Relaxed structures from a DFT study of these cases:
- bis(cyclopentadienyl)cobalt adsorbed on a full inhibitor layer of aniline (bound by aniline → C6H6N* + ½ H2; 2.0 per nm²) on bare Co(0001)
- the reaction CoCp2 → C10H9Co* + H* (by C-H scission; CoCp2 = bis(cyclopentadienyl)cobalt) at a full inhibitor layer of aniline (bound by aniline → C6H6N* + ½ H2; 2.0 per nm²) on bare Co(0001)
- the reaction [C6H5N]H* + CoCp2 → [C6H5N]Co(C5H5)* + CpH (CoCp2 = bis(cyclopentadienyl)cobalt) at a full inhibitor layer of aniline (bound by aniline → C6H6N* + ½ H2; 2.0 per nm²) on bare Co(0001)
- the reaction CoCp2 → Co(C5H5)* + C5H5* (CoCp2 = bis(cyclopentadienyl)cobalt) at a full inhibitor layer of aniline (bound by aniline → C6H6N* + ½ H2; 2.0 per nm²) on bare Co(0001)
- bis(cyclopentadienyl)cobalt adsorbed on a full inhibitor layer of aniline (bound by aniline → C6H6N* + ½ H2; 2.0 per nm²), less one molecule per cell, on bare Co(0001)
- the reaction CoCp2 → Co(C5H5)* + C5H5* (CoCp2 = bis(cyclopentadienyl)cobalt) at a full inhibitor layer of aniline (bound by aniline → C6H6N* + ½ H2; 2.0 per nm²), less one molecule per cell, on bare Co(0001)
- the reaction CoCp2 → C10H9Co* + H* (by C-H scission; CoCp2 = bis(cyclopentadienyl)cobalt) at a full inhibitor layer of aniline (bound by aniline → C6H6N* + ½ H2; 2.0 per nm²), less one molecule per cell, on bare Co(0001)
- the reaction [C6H5N]H* + CoCp2 → [C6H5N]Co(C5H5)* + CpH (CoCp2 = bis(cyclopentadienyl)cobalt) at a full inhibitor layer of aniline (bound by aniline → C6H6N* + ½ H2; 2.0 per nm²), less one molecule per cell, on bare Co(0001)

They can include metastable forms and reference structures, such as a clean host or a free molecule. Learned potentials proposed many of the starting structures, and made any amorphous part.

A slab (C22Co113H22N2, net moment 200 μB), relaxed in r2SCAN+rVV10 with the first 56 atoms held:
159
Lattice="13.0347 0 0 -6.5174 11.2884 0 0 0 25" pbc="T T F"
Co 3.724 0.537 6
Co 10.242 0.537 6
Co -0.466 1.344 6
Co 6.052 1.344 6
Co 1.862 2.15 6
Co 8.38 2.15 6
Co 4.19 2.957 6
Co 10.707 2.957 6
Co 0 3.763 6
Co 6.517 3.763 6
Co 2.328 4.569 6
Co 8.845 4.569 6
Co -1.862 5.375 6
Co 4.655 5.375 6
Co 0.465 6.182 6
Co 6.983 6.182 6
Co -3.724 6.988 6
Co 2.793 6.988 6
Co -1.397 7.794 6
Co 5.121 7.794 6
Co 0.931 8.601 6
Co 7.448 8.601 6
Co -3.259 9.407 6
Co 3.259 9.407 6
Co -0.931 10.213 6
Co 5.586 10.213 6
Co -5.121 11.02 6
Co 1.397 11.02 6
Co 5.121 0.269 8.001
Co 11.638 0.269 8.001
Co 0.931 1.075 8.001
Co 7.448 1.075 8.001
Co 3.259 1.881 8.001
Co 9.776 1.881 8.001
Co -0.931 2.688 8.001
Co 5.586 2.688 8.001
Co 1.397 3.494 8.001
Co 7.914 3.494 8.001
Co 3.724 4.3 8.001
Co 10.242 4.3 8.001
Co -0.465 5.107 8.001
Co 6.052 5.107 8.001
Co 1.862 5.913 8.001
Co 8.38 5.913 8.001
Co -2.328 6.719 8.001
Co 4.19 6.719 8.001
Co 0 7.526 8.001
Co 6.517 7.526 8.001
Co -4.19 8.332 8.001
Co 2.328 8.332 8.001
Co -1.862 9.138 8.001
Co 4.655 9.138 8.001
Co 0.466 9.945 8.001
Co 6.983 9.945 8.001
Co -3.724 10.751 8.001
Co 2.793 10.751 8.001
Co 10.26 0.551 10.047
Co 0.02 3.78 10.034
Co 2.347 4.576 10.044
Co -1.39 7.789 10.042
Co 5.113 7.793 10.038
Co 0.933 8.607 10.044
Co -3.254 9.416 10.021
Co 3.253 9.416 10.038
Co 3.737 0.528 10.101
Co 6.052 1.332 10.129
Co -0.449 1.354 10.064
Co 1.869 2.131 10.082
Co 8.381 2.137 10.06
Co 4.198 2.939 10.061
Co 10.708 2.983 10.06
Co 6.512 3.756 10.063
Co 8.873 4.594 10.091
Co -1.852 5.376 10.076
Co 4.674 5.379 10.052
Co 0.484 6.195 10.054
Co 7.009 6.181 10.057
Co -3.727 6.994 10.071
Co 2.799 6.994 10.059
Co 7.437 8.631 10.056
Co -0.927 10.233 10.06
Co 5.595 10.211 10.072
Co -5.147 11.037 10.132
Co 1.401 11.038 10.051
Co -0.893 2.726 11.93
Co 7.953 3.507 11.934
Co 6.478 7.532 11.93
Co -4.205 8.349 11.934
Co -1.846 9.114 11.933
Co 2.782 10.754 11.949
Co 11.655 0.262 11.967
Co 3.313 1.885 12.041
Co 9.82 1.88 11.974
Co 1.434 3.522 11.956
Co 3.745 4.295 11.956
Co -0.413 5.124 11.965
Co 6.043 5.135 11.988
Co 1.883 5.925 11.993
Co -2.315 6.716 11.986
Co 4.18 6.723 11.983
Co 0.009 7.527 11.979
Co 2.315 8.335 11.975
Co 4.614 9.124 11.96
Co 0.466 9.945 11.958
Co -3.747 10.679 11.98
Co 0.901 1.142 12.142
Co 7.427 1.063 12.102
Co 5.627 2.689 12.064
Co 10.312 4.311 12.118
Co 8.366 5.967 12.097
Co 5.115 0.225 12.163
Co 6.927 9.891 12.156
N 6.803 2.201 13.668
N 4.064 0.868 13.778
C 9.152 3.007 13.934
C 7.736 3.249 13.916
C 7.311 4.622 13.918
C 2.779 0.35 13.97
C -3.927 10.225 14.038
C 1.636 1.23 14.137
H 9.486 1.972 14.093
H 6.243 4.812 14.093
C 8.24 5.695 14.149
C -5.269 9.689 14.147
C 0.33 0.692 14.203
C 10.097 4.065 14.172
C 9.638 5.41 14.182
C 6.642 10.551 14.191
H 4.224 1.741 14.276
H -3.088 9.615 14.357
H 2.222 11.006 14.422
H 6.482 1.694 14.491
H 1.822 2.25 14.457
H -1.95 3.83 14.549
H -2.71 6.194 14.493
H 7.653 8.675 14.509
H -0.481 1.32 14.555
H 7.872 6.626 14.56
H -0.695 9.868 14.615
H 5.696 10.167 14.557
H 3.295 8.574 14.71
H 0.377 7.418 14.768
C 2.544 10.577 15.366
C -0.494 9.332 15.536
C 3.104 9.266 15.523
C 0.085 8.023 15.619
Co 1.319 9.392 16.513
C 2.408 11.154 16.651
H 8.505 0.836 16.871
C 3.334 9.043 16.904
C -0.684 9.813 16.853
C 0.23 7.686 16.99
H -1.069 10.784 17.125
H 3.729 8.142 17.346
H 0.662 6.778 17.38
C 2.848 10.185 17.609
C -0.19 8.816 17.754
H 2.836 10.308 18.682
H -0.16 8.897 18.83

A slab (C22Co113H22N2, net moment 201.7 μB), relaxed in r2SCAN+rVV10 with the first 56 atoms held:
159
Lattice="13.0347 0 0 -6.5174 11.2884 0 0 0 25" pbc="T T F"
Co 3.724 0.537 6
Co 10.242 0.537 6
Co -0.466 1.344 6
Co 6.052 1.344 6
Co 1.862 2.15 6
Co 8.38 2.15 6
Co 4.19 2.957 6
Co 10.707 2.957 6
Co 0 3.763 6
Co 6.517 3.763 6
Co 2.328 4.569 6
Co 8.845 4.569 6
Co -1.862 5.375 6
Co 4.655 5.375 6
Co 0.465 6.182 6
Co 6.983 6.182 6
Co -3.724 6.988 6
Co 2.793 6.988 6
Co -1.397 7.794 6
Co 5.121 7.794 6
Co 0.931 8.601 6
Co 7.448 8.601 6
Co -3.259 9.407 6
Co 3.259 9.407 6
Co -0.931 10.213 6
Co 5.586 10.213 6
Co -5.121 11.02 6
Co 1.397 11.02 6
Co 5.121 0.269 8.001
Co 11.638 0.269 8.001
Co 0.931 1.075 8.001
Co 7.448 1.075 8.001
Co 3.259 1.881 8.001
Co 9.776 1.881 8.001
Co -0.931 2.688 8.001
Co 5.586 2.688 8.001
Co 1.397 3.494 8.001
Co 7.914 3.494 8.001
Co 3.724 4.3 8.001
Co 10.242 4.3 8.001
Co -0.465 5.107 8.001
Co 6.052 5.107 8.001
Co 1.862 5.913 8.001
Co 8.38 5.913 8.001
Co -2.328 6.719 8.001
Co 4.19 6.719 8.001
Co 0 7.526 8.001
Co 6.517 7.526 8.001
Co -4.19 8.332 8.001
Co 2.328 8.332 8.001
Co -1.862 9.138 8.001
Co 4.655 9.138 8.001
Co 0.466 9.945 8.001
Co 6.983 9.945 8.001
Co -3.724 10.751 8.001
Co 2.793 10.751 8.001
Co 0.009 3.764 10.023
Co 2.327 4.579 10.028
Co -1.858 5.368 10.049
Co 0.484 6.206 10.049
Co 6.994 6.171 10.04
Co -3.72 7.004 10.029
Co -1.36 7.805 10.039
Co 5.119 7.793 10.024
Co -3.233 9.402 10.033
Co 3.247 9.406 10.041
Co 5.601 10.216 10.046
Co 1.388 11.039 10.037
Co 3.734 0.52 10.087
Co 10.25 0.567 10.069
Co -0.451 1.359 10.068
Co 6.037 1.356 10.111
Co 1.87 2.122 10.07
Co 8.414 2.152 10.068
Co 4.197 2.942 10.052
Co 10.691 2.982 10.104
Co 6.505 3.747 10.072
Co 8.874 4.576 10.053
Co 4.658 5.376 10.082
Co 2.788 7.008 10.069
Co 0.935 8.615 10.12
Co 7.441 8.613 10.059
Co -0.913 10.234 10.069
Co -5.143 11.026 10.12
Co 11.67 0.248 11.949
Co 1.403 3.481 11.936
Co 7.932 3.585 11.927
Co -0.422 5.093 11.92
Co -2.31 6.755 11.903
Co 6.479 7.487 11.94
Co 4.63 9.148 11.926
Co 2.795 10.77 11.929
Co 7.432 1.134 11.988
Co 3.29 1.878 12.013
Co -0.921 2.708 11.959
Co 3.692 4.236 11.988
Co 6.054 5.138 12.037
Co 1.924 5.892 11.989
Co 8.41 5.965 11.967
Co 4.184 6.772 12.021
Co -4.2 8.336 11.954
Co -1.793 9.132 11.958
Co 0.482 10.018 12.039
Co -3.727 10.664 11.963
Co 5.097 0.293 12.14
Co 0.903 1.094 12.138
Co 9.832 1.881 12.138
Co 10.297 4.401 12.125
Co 0.005 7.451 12.072
Co 2.328 8.343 12.102
Co 6.94 9.858 12.121
Co 5.629 2.725 12.154
N 6.772 1.943 13.719
N 3.969 0.944 13.756
Co 4.389 5.373 13.821
C 7.981 2.64 13.911
C 7.93 4.066 13.934
C 2.732 0.318 13.951
C 9.138 4.845 14.028
C -0.717 8.202 14.017
C -0.323 9.617 13.995
C 1.117 9.654 14.045
C -3.831 10.176 13.998
C 0.475 7.413 14.113
C 1.62 8.299 14.102
C -5.105 9.496 14.087
C 0.277 0.386 14.205
C 1.513 1.07 14.157
C 9.252 1.985 14.151
C 10.432 2.773 14.202
C 10.392 4.207 14.191
H 6.985 4.531 14.186
C 6.728 10.237 14.179
H 4.101 1.792 14.304
H 9.045 5.896 14.298
H -2.946 9.656 14.338
H 6.574 1.225 14.412
H -1.678 7.85 14.375
H 7.925 8.457 14.401
H -0.943 10.406 14.405
H 1.682 10.497 14.419
H 9.265 0.973 14.537
H 1.586 2.097 14.496
H 0.499 6.39 14.464
H 2.574 8.04 14.54
H 5.828 9.752 14.538
H 12.436 0.906 14.568
H 11.349 2.321 14.553
H -1.788 4.758 14.563
H 2.998 3.504 15.705
H 5.687 3.48 15.72
C 3.644 4.369 15.695
C 5.06 4.358 15.724
C 3.216 5.721 15.68
C 5.509 5.702 15.725
H 2.193 6.059 15.678
C 4.368 6.548 15.7
H 4.383 7.628 15.72
H 6.537 6.03 15.76

A slab (C22Co113H22N2, net moment 199.1 μB), relaxed in r2SCAN+rVV10 with the first 56 atoms held:
159
Lattice="13.0347 0 0 -6.5174 11.2884 0 0 0 25" pbc="T T F"
Co 3.724 0.537 6
Co 10.242 0.537 6
Co -0.466 1.344 6
Co 6.052 1.344 6
Co 1.862 2.15 6
Co 8.38 2.15 6
Co 4.19 2.957 6
Co 10.707 2.957 6
Co 0 3.763 6
Co 6.517 3.763 6
Co 2.328 4.569 6
Co 8.845 4.569 6
Co -1.862 5.375 6
Co 4.655 5.375 6
Co 0.465 6.182 6
Co 6.983 6.182 6
Co -3.724 6.988 6
Co 2.793 6.988 6
Co -1.397 7.794 6
Co 5.121 7.794 6
Co 0.931 8.601 6
Co 7.448 8.601 6
Co -3.259 9.407 6
Co 3.259 9.407 6
Co -0.931 10.213 6
Co 5.586 10.213 6
Co -5.121 11.02 6
Co 1.397 11.02 6
Co 5.121 0.269 8.001
Co 11.638 0.269 8.001
Co 0.931 1.075 8.001
Co 7.448 1.075 8.001
Co 3.259 1.881 8.001
Co 9.776 1.881 8.001
Co -0.931 2.688 8.001
Co 5.586 2.688 8.001
Co 1.397 3.494 8.001
Co 7.914 3.494 8.001
Co 3.724 4.3 8.001
Co 10.242 4.3 8.001
Co -0.465 5.107 8.001
Co 6.052 5.107 8.001
Co 1.862 5.913 8.001
Co 8.38 5.913 8.001
Co -2.328 6.719 8.001
Co 4.19 6.719 8.001
Co 0 7.526 8.001
Co 6.517 7.526 8.001
Co -4.19 8.332 8.001
Co 2.328 8.332 8.001
Co -1.862 9.138 8.001
Co 4.655 9.138 8.001
Co 0.466 9.945 8.001
Co 6.983 9.945 8.001
Co -3.724 10.751 8.001
Co 2.793 10.751 8.001
Co 6.504 3.744 10.039
Co 0.023 3.778 10.034
Co -1.855 5.377 10.044
Co 7.01 6.17 10.045
Co -1.383 7.796 10.037
Co 5.114 7.795 10.032
Co 0.934 8.617 10.046
Co -3.253 9.404 10.019
Co 3.255 9.42 10.042
Co 1.395 11.038 10.041
Co 3.727 0.531 10.081
Co 10.252 0.568 10.066
Co 6.036 1.343 10.113
Co -0.452 1.351 10.062
Co 1.855 2.143 10.105
Co 8.402 2.135 10.077
Co 4.179 2.953 10.084
Co 10.7 2.971 10.068
Co 2.326 4.594 10.088
Co 8.882 4.579 10.08
Co 4.656 5.376 10.052
Co 0.501 6.203 10.058
Co -3.734 6.992 10.069
Co 2.789 6.989 10.074
Co 7.443 8.618 10.06
Co -0.929 10.236 10.065
Co 5.595 10.21 10.062
Co -5.152 11.032 10.116
Co -0.901 2.712 11.925
Co 7.893 3.542 11.909
Co -0.437 5.135 11.908
Co -2.307 6.74 11.946
Co 6.499 7.49 11.931
Co -1.845 9.124 11.941
Co -3.744 10.682 11.949
Co 2.785 10.774 11.948
Co 11.632 0.269 11.955
Co 3.294 1.859 12.028
Co 1.417 3.505 12.033
Co 3.728 4.288 12.002
Co 6.043 5.124 11.952
Co 4.21 6.743 11.958
Co 0.004 7.546 11.994
Co -4.2 8.328 11.967
Co 2.328 8.355 11.99
Co 4.618 9.139 11.959
Co 0.47 9.962 11.959
Co 7.433 1.077 12.054
Co 9.789 1.945 12.13
Co 5.605 2.698 12.071
Co 10.338 4.35 12.104
Co 8.402 5.916 12.1
Co 6.926 9.867 12.118
Co 5.127 0.23 12.154
Co 0.892 1.1 12.151
Co 1.893 5.929 12.169
H 1.371 7.339 12.986
N 4.036 0.795 13.744
N 6.674 2.123 13.683
C 2.147 4.809 13.787
C 2.79 0.197 13.941
C 7.8 2.95 13.895
C 7.611 4.376 13.903
C -3.834 10.059 13.974
C 1.608 1.009 14.147
C 9.128 2.402 14.094
H 6.602 4.726 14.135
C 8.714 5.282 14.103
C -5.147 9.455 14.082
C 0.336 0.404 14.219
C 10.237 3.31 14.154
C 10.044 4.727 14.156
C 6.723 10.259 14.183
H 4.17 1.652 14.279
H -2.959 9.492 14.281
H 6.502 1.428 14.406
H 0.001 4.577 14.425
H 4.321 4.877 14.392
H 7.827 8.419 14.4
H 9.218 1.41 14.529
H 1.751 2.02 14.502
H 11.195 2.93 14.495
H -2.194 5.358 14.536
H 5.803 9.814 14.541
H -0.508 0.982 14.581
H 8.529 6.223 14.613
C 1.046 4.44 14.67
C 3.307 4.597 14.651
H 2.941 8.249 14.709
H 0.325 7.855 15.104
C 2.493 7.811 15.592
Co 2.101 5.788 15.785
C 1.111 7.599 15.801
C 1.518 3.878 15.899
C 2.938 3.961 15.878
H 0.91 3.488 16.702
H 3.61 3.659 16.668
C 3.194 7.247 16.704
H 4.267 7.215 16.819
C 0.952 6.919 17.052
H 0.014 6.59 17.474
C 2.238 6.734 17.628
H 2.455 6.225 18.554

A slab (C22Co113H22N2, net moment 198.9 μB), relaxed in r2SCAN+rVV10 with the first 56 atoms held:
159
Lattice="13.0347 0 0 -6.5174 11.2884 0 0 0 25" pbc="T T F"
Co 3.724 0.537 6
Co 10.242 0.537 6
Co -0.466 1.344 6
Co 6.052 1.344 6
Co 1.862 2.15 6
Co 8.38 2.15 6
Co 4.19 2.957 6
Co 10.707 2.957 6
Co 0 3.763 6
Co 6.517 3.763 6
Co 2.328 4.569 6
Co 8.845 4.569 6
Co -1.862 5.375 6
Co 4.655 5.375 6
Co 0.465 6.182 6
Co 6.983 6.182 6
Co -3.724 6.988 6
Co 2.793 6.988 6
Co -1.397 7.794 6
Co 5.121 7.794 6
Co 0.931 8.601 6
Co 7.448 8.601 6
Co -3.259 9.407 6
Co 3.259 9.407 6
Co -0.931 10.213 6
Co 5.586 10.213 6
Co -5.121 11.02 6
Co 1.397 11.02 6
Co 5.121 0.269 8.001
Co 11.638 0.269 8.001
Co 0.931 1.075 8.001
Co 7.448 1.075 8.001
Co 3.259 1.881 8.001
Co 9.776 1.881 8.001
Co -0.931 2.688 8.001
Co 5.586 2.688 8.001
Co 1.397 3.494 8.001
Co 7.914 3.494 8.001
Co 3.724 4.3 8.001
Co 10.242 4.3 8.001
Co -0.465 5.107 8.001
Co 6.052 5.107 8.001
Co 1.862 5.913 8.001
Co 8.38 5.913 8.001
Co -2.328 6.719 8.001
Co 4.19 6.719 8.001
Co 0 7.526 8.001
Co 6.517 7.526 8.001
Co -4.19 8.332 8.001
Co 2.328 8.332 8.001
Co -1.862 9.138 8.001
Co 4.655 9.138 8.001
Co 0.466 9.945 8.001
Co 6.983 9.945 8.001
Co -3.724 10.751 8.001
Co 2.793 10.751 8.001
Co 4.196 2.935 10.048
Co 10.699 2.979 10.049
Co 0.016 3.79 10.029
Co 2.346 4.593 10.033
Co 4.677 5.385 10.037
Co 5.109 7.807 10.039
Co -3.253 9.413 10.017
Co 3.253 9.417 10.04
Co 3.738 0.526 10.1
Co 10.254 0.543 10.058
Co 6.052 1.33 10.121
Co -0.45 1.352 10.051
Co 1.869 2.127 10.066
Co 8.377 2.137 10.055
Co 6.51 3.756 10.059
Co 8.872 4.595 10.087
Co -1.842 5.372 10.09
Co 0.494 6.191 10.087
Co 7.008 6.182 10.053
Co -3.725 6.992 10.062
Co 2.789 6.989 10.064
Co -1.377 7.782 10.056
Co 0.933 8.598 10.057
Co 7.441 8.629 10.051
Co -0.924 10.231 10.05
Co 5.593 10.207 10.079
Co -5.148 11.038 10.127
Co 1.409 11.036 10.059
Co -0.899 2.728 11.904
Co 1.445 3.493 11.903
Co 7.949 3.503 11.929
Co 3.743 4.293 11.925
Co 6.479 7.532 11.919
Co -4.208 8.351 11.931
Co -1.85 9.118 11.929
Co 0.453 9.956 11.944
Co 11.664 0.277 11.956
Co 3.316 1.884 12.041
Co 9.812 1.874 11.968
Co -0.427 5.126 12.02
Co 6.046 5.133 11.983
Co -2.348 6.719 11.976
Co 4.186 6.711 11.953
Co -0.008 7.532 12.034
Co 2.333 8.35 11.985
Co 4.627 9.126 12.016
Co -3.748 10.682 11.97
Co 2.78 10.76 12.009
Co 7.428 1.069 12.1
Co 5.616 2.688 12.054
Co 10.307 4.304 12.114
Co 1.893 5.926 12.096
Co 8.362 5.959 12.093
Co 6.933 9.891 12.141
Co 5.113 0.227 12.156
Co 0.896 1.14 12.16
H 3.231 9.412 13.049
N 4.06 0.895 13.746
N 6.758 2.217 13.66
C 0.789 6.116 13.725
C 9.115 2.974 13.926
C 7.708 3.245 13.909
C 7.309 4.626 13.912
C 2.79 0.345 13.953
C -3.882 10.216 14.019
C 1.632 1.198 14.146
H 9.422 1.93 14.081
H 6.246 4.836 14.1
C 8.258 5.68 14.143
C -5.21 9.651 14.128
C 0.337 0.633 14.21
C 10.08 4.012 14.162
C 9.652 5.367 14.175
C 6.682 10.486 14.186
H 4.261 1.712 14.317
H 0.35 3.983 14.325
H -3.022 9.628 14.325
H 1.047 8.264 14.383
H 6.508 1.647 14.464
H 1.809 2.215 14.484
H -1.979 3.751 14.549
H -2.68 6.134 14.491
H 7.734 8.629 14.475
H 5.745 10.077 14.546
H -0.489 1.236 14.572
C 0.309 5.033 14.587
H 7.908 6.613 14.565
C 0.67 7.275 14.61
H 3.775 4.253 14.677
H 4.21 6.891 14.705
C 3.557 4.917 15.505
C 3.788 6.311 15.517
Co 1.761 5.926 15.684
C -0.219 5.536 15.817
C 0.009 6.935 15.83
H -0.659 4.95 16.611
H -0.222 7.614 16.638
C 2.893 4.57 16.728
C 3.264 6.832 16.744
H 2.555 3.582 17.005
H 3.257 7.872 17.031
C 2.752 5.748 17.511
H 2.268 5.819 18.473
